Relaxed structures: Pnma TcP3(100) on F-43m InAs(100)

7 cells of TcP3(100) on 6 of InAs(100), with [011] along [001]; the film is strained by +2.5% and −2.7% in the plane and +0.4% along its normal. The learned potential PET-MAD placed the film on the substrate, for up to three pairs of terminations. DFT then relaxed up to 6 Å on each side of the interface, with the rest of the substrate held and the rest of the film rigid, and the same atoms of each slab alone.

The interface (48 As, 48 In, 126 P and 42 Tc atoms), relaxed in r2SCAN+rVV10:
264
Lattice="4.3047 4.3047 0 -12.914 12.914 0 0 0 60.48" pbc="T T F"
As 2.148 4.309 6.72
As -2.156 8.614 6.72
As -6.461 12.918 6.72
In 2.151 2.656 8.636
In -2.154 6.961 8.636
In -6.458 11.265 8.636
In 2.152 5.948 8.65
In -2.152 10.253 8.65
In -6.457 14.557 8.65
As 0.004 2.158 10.09
As -4.301 6.463 10.09
As -0.005 6.462 10.089
As -8.605 10.767 10.09
As -4.31 10.766 10.089
As -8.615 15.071 10.089
In -4.281 4.311 11.638
In -0.024 4.31 11.638
In -8.585 8.616 11.638
In -4.329 8.615 11.638
In -12.89 12.92 11.638
In -8.634 12.92 11.638
As -2.152 4.305 13.15
As 2.152 4.305 13.15
As -6.457 8.609 13.15
As -2.152 8.609 13.15
As -10.762 12.914 13.15
As -6.457 12.914 13.15
In -2.152 2.152 14.672
In 2.152 2.152 14.672
In -6.457 6.457 14.672
In -2.152 6.457 14.672
In -10.762 10.762 14.672
In -6.457 10.762 14.672
As 0 2.152 16.194
As -4.305 6.457 16.194
As 0 6.457 16.194
As -8.609 10.762 16.194
As -4.305 10.762 16.194
As -8.609 15.066 16.194
In 0 0 17.716
In -4.305 4.305 17.716
In 0 4.305 17.716
In -8.609 8.609 17.716
In -4.305 8.609 17.716
In -8.609 12.914 17.716
As -2.152 4.305 19.238
As 2.152 4.305 19.238
As -6.457 8.609 19.238
As -2.152 8.609 19.238
As -10.762 12.914 19.238
As -6.457 12.914 19.238
In -2.152 2.152 20.76
In 2.152 2.152 20.76
In -6.457 6.457 20.76
In -2.152 6.457 20.76
In -10.762 10.762 20.76
In -6.457 10.762 20.76
As 0 2.152 22.282
As -4.305 6.457 22.282
As 0 6.457 22.282
As -8.609 10.762 22.282
As -4.305 10.762 22.282
As -8.609 15.066 22.282
In 0 0 23.803
In -4.305 4.305 23.803
In 0 4.305 23.803
In -8.609 8.609 23.803
In -4.305 8.609 23.803
In -8.609 12.914 23.803
As -2.152 4.305 25.325
As 2.152 4.305 25.325
As -6.457 8.609 25.325
As -2.152 8.609 25.325
As -10.762 12.914 25.325
As -6.457 12.914 25.325
In -2.283 6.443 26.831
In -10.615 10.798 26.797
In -10.755 15.052 26.801
In 2.082 6.472 26.865
In -6.371 10.706 26.907
In -2.245 10.788 26.896
As -8.53 15.042 28.187
As 0.009 2.083 28.318
As -0.144 6.494 28.367
As -4.375 6.654 28.403
As -8.55 10.775 28.393
As -4.29 10.667 28.577
In -0.039 4.265 29.765
In -0.253 8.777 29.835
In -12.745 12.771 29.767
In -7.793 12.977 29.759
In -4.93 12.946 29.935
In -3.671 8.551 30.335
As -10.246 13.46 30.671
As -2.308 3.485 30.9
As -6.862 9.417 31.118
P -5.051 5.965 32.124
P 0.858 4.663 32.182
P -3.61 10.834 32.152
P 4.133 4.466 32.289
P -2.126 5.241 32.416
P -6.728 11.64 32.381
P -10.077 11.972 32.364
Tc 2.499 6.079 32.994
Tc -3.207 7.252 32.989
Tc -6.034 7.951 33.004
Tc -4.561 12.787 32.952
Tc -8.331 13.367 32.971
Tc -0.312 6.601 33.101
Tc -11.001 14.001 33.089
P -6.245 14.404 33.328
P 0.383 2.846 33.369
P -9.238 15.473 33.41
P -1.321 8.615 33.475
P -4.197 9.268 33.544
P -7.218 9.92 33.651
P -2.717 3.656 33.764
P 2.574 5.049 35.043
P -0.45 5.653 35.112
P -3.499 6.361 35.11
P -6.508 6.987 35.113
P -5.207 11.925 35.074
P -8.434 12.462 35.056
P -11.446 13.071 35.1
P 0.741 3.837 35.412
P -10.275 11.225 35.417
P -1.045 9.491 35.502
P -4.056 10.128 35.539
P -9.027 16.262 35.451
P -2.324 4.596 35.619
P -7.103 10.803 35.584
P -1.416 1.655 37.076
P -0.161 6.579 37.111
P -3.253 7.214 37.123
P -6.31 7.829 37.125
P -5.064 12.753 37.115
P -8.181 13.353 37.101
P -11.223 13.955 37.125
Tc 0.502 2.986 37.618
Tc -2.573 3.601 37.618
Tc -1.343 8.521 37.618
Tc -4.418 9.136 37.618
Tc -7.493 9.751 37.618
Tc -6.263 14.671 37.618
Tc -9.338 15.286 37.618
P 2.412 4.306 38.489
P -0.663 4.921 38.489
P -3.738 5.536 38.489
P -2.508 10.456 38.489
P -5.583 11.071 38.489
P -8.657 11.685 38.489
P -11.732 12.3 38.489
P 0.265 2.151 39.82
P 1.495 7.071 39.82
P -1.58 7.686 39.82
P -4.655 8.301 39.82
P -7.73 8.916 39.82
P -6.5 13.835 39.82
P -9.575 14.45 39.82
Tc 2.654 5.137 40.688
Tc -0.421 5.752 40.688
Tc -3.495 6.367 40.688
Tc -6.57 6.982 40.688
Tc -5.34 11.901 40.688
Tc -8.415 12.516 40.688
Tc -11.49 13.131 40.688
P 0.747 3.817 41.188
P -2.328 4.431 41.188
P -1.098 9.351 41.188
P -4.173 9.966 41.188
P -7.248 10.581 41.188
P -10.322 11.196 41.188
P -9.093 16.116 41.188
P -1.338 1.804 42.815
P -0.108 6.723 42.815
P -3.183 7.338 42.815
P -6.257 7.953 42.815
P -5.027 12.873 42.815
P -8.102 13.488 42.815
P -11.177 14.103 42.815
P 0.52 2.955 43.201
P -2.555 3.57 43.201
P -1.325 8.49 43.201
P -4.4 9.104 43.201
P -7.474 9.72 43.201
P -6.245 14.639 43.201
P -9.319 15.254 43.201
P 2.741 5.244 44.828
P -0.334 5.859 44.828
P -3.409 6.474 44.828
P -6.483 7.089 44.828
P -5.253 12.009 44.828
P -8.328 12.624 44.828
P -11.403 13.239 44.828
Tc 0.83 3.928 45.326
Tc -2.245 4.543 45.326
Tc -1.015 9.463 45.326
Tc -4.09 10.078 45.326
Tc -7.164 10.693 45.326
Tc -10.239 11.308 45.326
Tc -9.009 16.227 45.326
P -1.079 2.607 46.196
P 0.151 7.527 46.196
P -2.924 8.142 46.196
P -5.998 8.757 46.196
P -9.073 9.372 46.196
P -7.843 14.292 46.196
P -10.918 14.906 46.196
P 4.144 4.147 47.527
P 1.07 4.762 47.527
P -2.005 5.377 47.527
P -5.08 5.992 47.527
P -3.85 10.912 47.527
P -6.925 11.527 47.527
P -10 12.142 47.527
Tc -1.327 1.778 48.399
Tc -0.098 6.698 48.399
Tc -3.172 7.313 48.399
Tc -6.247 7.927 48.399
Tc -5.017 12.847 48.399
Tc -8.092 13.462 48.399
Tc -11.167 14.077 48.399
P 0.579 3.094 48.894
P -2.495 3.709 48.894
P -1.265 8.628 48.894
P -4.34 9.243 48.894
P -7.415 9.858 48.894
P -6.185 14.778 48.894
P -9.26 15.393 48.894
P 2.694 5.141 50.525
P -0.381 5.756 50.525
P -3.455 6.371 50.525
P -6.53 6.986 50.525
P -5.3 11.906 50.525
P -8.375 12.521 50.525
P -11.45 13.136 50.525
P 0.829 3.987 50.893
P -2.246 4.602 50.893
P -1.016 9.521 50.893
P -4.091 10.136 50.893
P -7.166 10.751 50.893
P -10.24 11.366 50.893
P -9.011 16.286 50.893
P -1.384 1.668 52.581
P -0.154 6.588 52.581
P -3.228 7.202 52.581
P -6.303 7.817 52.581
P -5.073 12.737 52.581
P -8.148 13.352 52.581
P -11.223 13.967 52.581
Tc 0.542 3.064 52.882
Tc -2.533 3.679 52.882
Tc -1.303 8.599 52.882
Tc -4.378 9.214 52.882
Tc -7.452 9.829 52.882
Tc -6.223 14.748 52.882
Tc -9.297 15.363 52.882
P 2.392 4.267 53.815
P -0.682 4.882 53.815
P -3.757 5.497 53.815
P -2.527 10.416 53.815
P -5.602 11.031 53.815
P -8.677 11.646 53.815
P -11.751 12.261 53.815

The strained slab of Pnma TcP3(100) alone (126 P and 42 Tc atoms), relaxed in r2SCAN+rVV10:
168
Lattice="4.3047 4.3047 0 -12.914 12.914 0 0 0 35.84" pbc="T T F"
P 0.92 4.693 7.048
P -2.043 5.382 7.042
P -5.053 6.028 7.043
P -3.79 10.957 7.035
P -6.833 11.575 7.049
P -9.787 12.188 7.055
P 0.021 0.288 7.432
Tc -1.72 1.73 7.972
Tc -0.256 6.65 8.017
Tc -3.223 7.293 8.043
Tc -6.253 7.903 8.039
Tc -4.973 12.822 8.048
Tc -7.937 13.485 8.044
Tc -10.788 14.055 8.053
P 0.472 2.902 8.286
P -2.634 3.756 8.419
P -1.29 8.666 8.403
P -4.321 9.287 8.386
P -7.358 9.901 8.4
P -10.348 10.54 8.406
P -9.042 15.536 8.379
P 2.597 5.082 9.982
P -0.421 5.685 10.004
P -3.486 6.385 10.04
P -6.542 6.995 10.032
P -5.287 11.911 10.035
P -8.336 12.555 10.028
P -11.363 13.191 10.031
P 0.765 3.856 10.344
P -2.303 4.587 10.427
P -1.039 9.519 10.426
P -4.093 10.127 10.421
P -7.151 10.754 10.424
P -10.201 11.379 10.433
P -8.954 16.34 10.425
P -1.393 1.7 12.017
P -0.144 6.613 12.023
P -6.293 7.859 12.048
P -5.059 12.778 12.049
P -8.126 13.398 12.049
P -3.221 7.245 12.05
P -11.192 14.018 12.062
Tc 0.525 3.026 12.531
Tc -2.55 3.641 12.531
Tc -1.32 8.56 12.531
Tc -4.394 9.175 12.531
Tc -7.469 9.79 12.531
Tc -6.239 14.71 12.531
Tc -9.314 15.325 12.531
P 2.435 4.345 13.401
P -0.639 4.96 13.401
P -3.714 5.575 13.401
P -2.484 10.495 13.401
P -5.559 11.11 13.401
P -8.634 11.725 13.401
P -11.709 12.34 13.401
P 0.288 2.191 14.733
P -2.787 2.805 14.733
P -1.557 7.725 14.733
P -4.631 8.34 14.733
P -7.706 8.955 14.733
P -6.476 13.875 14.733
P -9.551 14.489 14.733
Tc 2.678 5.176 15.601
Tc -0.397 5.791 15.601
Tc -3.472 6.406 15.601
Tc -6.546 7.021 15.601
Tc -5.316 11.94 15.601
Tc -8.391 12.555 15.601
Tc -11.466 13.17 15.601
P 0.77 3.856 16.101
P -2.304 4.471 16.101
P -1.075 9.39 16.101
P -4.149 10.005 16.101
P -7.224 10.62 16.101
P -10.299 11.235 16.101
P -9.069 16.155 16.101
P -1.314 1.843 17.728
P -0.084 6.762 17.728
P -3.159 7.377 17.728
P -6.234 7.992 17.728
P -5.004 12.912 17.728
P -8.079 13.527 17.728
P -11.153 14.142 17.728
P 0.543 2.994 18.113
P -2.531 3.609 18.113
P -1.301 8.529 18.113
P -4.376 9.144 18.113
P -7.451 9.759 18.113
P -6.221 14.678 18.113
P -9.296 15.293 18.113
P 2.765 5.284 19.741
P -0.31 5.898 19.741
P -3.385 6.513 19.741
P -6.46 7.128 19.741
P -5.23 12.048 19.741
P -8.305 12.663 19.741
P -11.379 13.278 19.741
Tc 0.854 3.967 20.238
Tc -2.221 4.582 20.238
Tc -0.991 9.502 20.238
Tc -4.066 10.117 20.238
Tc -7.141 10.732 20.238
Tc -10.216 11.347 20.238
Tc -8.986 16.267 20.238
P 2.02 2.032 21.108
P -1.055 2.647 21.108
P 0.175 7.566 21.108
P -2.9 8.181 21.108
P -5.975 8.796 21.108
P -9.05 9.411 21.108
P -7.82 14.331 21.108
P 4.168 4.186 22.44
P 1.093 4.801 22.44
P -1.982 5.416 22.44
P -5.056 6.031 22.44
P -3.826 10.951 22.44
P -6.901 11.566 22.44
P -9.976 12.181 22.44
Tc -1.304 1.817 23.311
Tc -0.074 6.737 23.311
Tc -3.149 7.352 23.311
Tc -6.223 7.967 23.311
Tc -4.994 12.886 23.311
Tc -8.068 13.501 23.311
Tc -11.143 14.116 23.311
P 0.603 3.133 23.806
P -2.472 3.748 23.806
P -1.242 8.668 23.806
P -4.316 9.282 23.806
P -7.391 9.897 23.806
P -10.466 10.512 23.806
P -9.236 15.432 23.806
P 2.718 5.18 25.437
P -0.357 5.795 25.437
P -3.432 6.41 25.437
P -6.506 7.025 25.437
P -5.277 11.945 25.437
P -8.351 12.56 25.437
P -11.426 13.175 25.437
P 0.852 4.026 25.806
P -2.222 4.641 25.806
P -0.993 9.56 25.806
P -4.067 10.175 25.806
P -7.142 10.79 25.806
P -10.217 11.405 25.806
P -8.987 16.325 25.806
P -1.36 1.707 27.493
P -0.13 6.627 27.493
P -3.205 7.242 27.493
P -6.28 7.856 27.493
P -5.05 12.776 27.493
P -8.124 13.391 27.493
P -11.199 14.006 27.493
Tc 0.566 3.103 27.795
Tc -2.509 3.718 27.795
Tc -1.279 8.638 27.795
Tc -4.354 9.253 27.795
Tc -7.429 9.868 27.795
Tc -6.199 14.787 27.795
Tc -9.274 15.402 27.795
P 2.416 4.306 28.727
P -0.659 4.921 28.727
P -3.733 5.536 28.727
P -2.504 10.456 28.727
P -5.578 11.07 28.727
P -8.653 11.685 28.727
P -11.728 12.3 28.727

The interface (48 As, 48 In, 126 P and 42 Tc atoms), relaxed in r2SCAN+rVV10:
264
Lattice="4.3047 4.3047 0 -12.914 12.914 0 0 0 60.48" pbc="T T F"
In -4.298 4.301 7.747
In -8.603 8.605 7.747
In -12.908 12.91 7.747
As -1.806 4.308 7.873
As 1.816 4.307 7.872
As -6.111 8.613 7.873
As -2.489 8.612 7.872
As -10.415 12.917 7.873
As -6.794 12.917 7.872
In -2.152 2.154 9.472
In 2.153 2.156 9.473
In -6.457 6.458 9.472
In -2.151 6.461 9.473
In -10.761 10.763 9.472
In -6.456 10.765 9.473
As 0 2.145 11.008
As -4.305 6.45 11.008
As 0 6.464 11.009
As -8.61 10.755 11.008
As -4.304 10.768 11.009
As -8.609 15.073 11.009
In 0 0 12.518
In -4.305 4.305 12.518
In 0 4.305 12.518
In -8.609 8.609 12.518
In -4.305 8.609 12.518
In -8.609 12.914 12.518
As -2.152 4.305 14.04
As 2.152 4.305 14.04
As -6.457 8.609 14.04
As -2.152 8.609 14.04
As -10.762 12.914 14.04
As -6.457 12.914 14.04
In -2.152 2.152 15.562
In 2.152 2.152 15.562
In -6.457 6.457 15.562
In -2.152 6.457 15.562
In -10.762 10.762 15.562
In -6.457 10.762 15.562
As 0 2.152 17.084
As -4.305 6.457 17.084
As 0 6.457 17.084
As -8.609 10.762 17.084
As -4.305 10.762 17.084
As -8.609 15.066 17.084
In 0 0 18.606
In -4.305 4.305 18.606
In 0 4.305 18.606
In -8.609 8.609 18.606
In -4.305 8.609 18.606
In -8.609 12.914 18.606
As -2.152 4.305 20.128
As 2.152 4.305 20.128
As -6.457 8.609 20.128
As -2.152 8.609 20.128
As -10.762 12.914 20.128
As -6.457 12.914 20.128
In -2.152 2.152 21.65
In 2.152 2.152 21.65
In -6.457 6.457 21.65
In -2.152 6.457 21.65
In -10.762 10.762 21.65
In -6.457 10.762 21.65
As 0 2.152 23.172
As -4.305 6.457 23.172
As 0 6.457 23.172
As -8.609 10.762 23.172
As -4.305 10.762 23.172
As -8.609 15.066 23.172
In 0 0 24.693
In -4.305 4.305 24.693
In 0 4.305 24.693
In -8.609 8.609 24.693
In -4.305 8.609 24.693
In -8.609 12.914 24.693
As -6.417 8.588 26.137
As -2.147 4.41 26.228
As -2.192 8.431 26.154
As -6.464 12.814 26.232
As 2.13 4.316 26.29
As -10.734 12.902 26.302
In -2.229 10.664 27.466
In -2.254 2.267 27.771
In -6.569 10.582 27.836
In -6.42 14.976 27.825
In -10.629 15.071 27.919
In -2.052 6.492 27.999
As -4.505 5.764 29.033
As -4.261 11.428 28.952
As -0.07 2.014 29.272
In -8.326 12.618 29.311
As 0.029 7.632 29.405
As -8.63 9.773 29.367
In -0.066 4.597 29.455
As -8.451 15.299 29.548
In -4.076 8.741 29.636
P 0.128 0.308 31.222
P -1.886 5.753 31.2
P -4.801 6.537 31.245
P -3.535 11.541 31.206
P -6.523 12.429 31.248
P 1.487 5.493 31.312
P -10 12.591 31.266
Tc -0.179 7.154 31.929
Tc -5.935 8.457 31.94
Tc -0.77 2.279 31.984
Tc -2.973 7.804 32.012
Tc -8.74 9.168 31.966
Tc -8.213 13.986 31.992
Tc -10.983 14.571 32.092
P -2.348 4.014 32.408
P -6.992 10.593 32.354
P -10.4 10.8 32.419
P 0.936 3.732 32.507
P -1.058 9.127 32.467
P -4.056 9.781 32.457
P -9.121 15.934 32.593
P -6.258 7.543 34.029
P -8.2 12.987 34.037
P -1.317 1.442 34.069
P -0.222 6.237 34.05
P -3.215 6.84 34.068
P -4.976 12.527 34.05
P -11.202 13.616 34.083
P -2.044 5.01 34.413
P -6.841 11.327 34.418
P -10.035 11.782 34.419
P 1.112 4.576 34.487
P -5.089 5.75 34.459
P -3.827 10.711 34.46
P -8.791 16.849 34.524
P -1.115 2.236 36.093
P 0.087 7.138 36.062
P -2.965 7.747 36.071
P -6.043 8.381 36.067
P -4.795 13.307 36.089
P -7.903 13.898 36.054
P -10.958 14.52 36.078
Tc 0.775 3.543 36.57
Tc -2.3 4.158 36.57
Tc -1.07 9.077 36.57
Tc -4.144 9.692 36.57
Tc -7.219 10.307 36.57
Tc -10.294 10.922 36.57
Tc -9.064 15.842 36.57
P 2.685 4.862 37.44
P -0.389 5.477 37.44
P -3.464 6.092 37.44
P -6.539 6.707 37.44
P -5.309 11.627 37.44
P -8.384 12.242 37.44
P -11.458 12.857 37.44
P 0.538 2.708 38.771
P -2.537 3.323 38.771
P -1.307 8.242 38.771
P -4.381 8.857 38.771
P -7.456 9.472 38.771
P -6.226 14.392 38.771
P -9.301 15.007 38.771
Tc -1.377 1.388 39.639
Tc -0.147 6.308 39.639
Tc -3.222 6.923 39.639
Tc -6.296 7.538 39.639
Tc -5.067 12.457 39.639
Tc -8.141 13.072 39.639
Tc -11.216 13.687 39.639
P 1.02 4.373 40.139
P -2.054 4.988 40.139
P -5.129 5.603 40.139
P -3.899 10.522 40.139
P -6.974 11.137 40.139
P -10.049 11.752 40.139
P -8.819 16.672 40.139
P -1.064 2.36 41.766
P 0.166 7.279 41.766
P -2.909 7.894 41.766
P -5.984 8.509 41.766
P -9.058 9.124 41.766
P -7.828 14.044 41.766
P -10.903 14.659 41.766
P 0.793 3.511 42.152
P -2.281 4.126 42.152
P -1.051 9.046 42.152
P -4.126 9.661 42.152
P -7.201 10.276 42.152
P -10.276 10.891 42.152
P -9.046 15.81 42.152
P -1.29 1.496 43.78
P -0.06 6.416 43.78
P -3.135 7.03 43.78
P -6.21 7.645 43.78
P -4.98 12.565 43.78
P -8.055 13.18 43.78
P -11.129 13.795 43.78
Tc 1.104 4.485 44.277
Tc -1.971 5.1 44.277
Tc -5.046 5.715 44.277
Tc -3.816 10.634 44.277
Tc -6.891 11.249 44.277
Tc -9.966 11.864 44.277
Tc -8.736 16.784 44.277
P 2.27 2.549 45.147
P -0.805 3.164 45.147
P 0.425 8.083 45.147
P -2.65 8.698 45.147
P -5.725 9.313 45.147
P -8.8 9.928 45.147
P -7.57 14.848 45.147
P 0.113 0.399 46.478
P 1.343 5.319 46.478
P -1.732 5.934 46.478
P -4.806 6.548 46.478
P -3.576 11.468 46.478
P -6.651 12.083 46.478
P -9.726 12.698 46.478
Tc -1.054 2.334 47.35
Tc 0.176 7.254 47.35
Tc -2.899 7.869 47.35
Tc -5.973 8.484 47.35
Tc -9.048 9.099 47.35
Tc -7.818 14.018 47.35
Tc -10.893 14.633 47.35
P 0.853 3.65 47.845
P -2.222 4.265 47.845
P -0.992 9.185 47.845
P -4.066 9.8 47.845
P -7.141 10.415 47.845
P -10.216 11.03 47.845
P -8.986 15.949 47.845
P -1.337 1.393 49.476
P -0.107 6.312 49.476
P -3.182 6.927 49.476
P -6.256 7.542 49.476
P -5.026 12.462 49.476
P -8.101 13.077 49.476
P -11.176 13.692 49.476
P 1.102 4.543 49.844
P -1.972 5.158 49.844
P -5.047 5.773 49.844
P -3.817 10.693 49.844
P -6.892 11.307 49.844
P -9.967 11.922 49.844
P -8.737 16.842 49.844
P -1.11 2.224 51.532
P 0.12 7.144 51.532
P -2.955 7.759 51.532
P -6.03 8.374 51.532
P -4.8 13.293 51.532
P -7.874 13.908 51.532
P -10.949 14.523 51.532
Tc 0.816 3.621 51.833
Tc -2.259 4.236 51.833
Tc -1.029 9.155 51.833
Tc -4.104 9.77 51.833
Tc -7.179 10.385 51.833
Tc -10.254 11 51.833
Tc -9.024 15.92 51.833
P 2.666 4.823 52.766
P -0.409 5.438 52.766
P -3.483 6.053 52.766
P -6.558 6.668 52.766
P -5.328 11.588 52.766
P -8.403 12.203 52.766
P -11.478 12.818 52.766
